Relaxed surfaces of Ca5Sb3 (P63/mcm)

Miller indices refer to the conventional cell with roughly a = 9.1 Å, c = 7.1 Å. A slab's termination, or an adsorbate's site, needn't be the most stable one. Unless it was free, the lattice is the bulk crystal's, which may come from another functional.

A (0001) slab (20 Ca and 12 Sb atoms, net moment 2 μB), relaxed in r2SCAN with the first 16 atoms held:
32
Lattice="9.0367 0 0 -4.5184 7.826 0 0 0 27.2799" pbc="T T F"
Ca 2.279 0 11.013
Sb 5.525 0 11.013
Ca -1.14 1.974 11.013
Sb 1.756 3.041 11.013
Sb -2.763 4.785 11.013
Ca 3.379 5.852 11.013
Ca 4.518 2.609 12.764
Ca 0 5.217 12.764
Sb 3.512 0 14.516
Ca 6.758 0 14.516
Ca 1.14 1.974 14.516
Sb -1.756 3.041 14.516
Sb 2.763 4.785 14.516
Ca -3.379 5.852 14.516
Ca 4.518 2.609 16.267
Ca 0 5.217 16.267
Ca 6.331 0 7.459
Ca 1.353 2.343 7.459
Ca -3.166 5.483 7.459
Sb 3.219 0 7.75
Sb -1.609 2.788 7.75
Sb 2.909 5.038 7.75
Ca 4.518 2.609 9.154
Ca 0 5.217 9.154
Ca 2.22 0 17.686
Ca -1.11 1.923 17.686
Ca 3.408 5.903 17.686
Sb 5.427 0 18.286
Sb 1.805 3.126 18.286
Sb -2.713 4.7 18.286
Ca 4.518 2.609 19.873
Ca 0 5.217 19.873
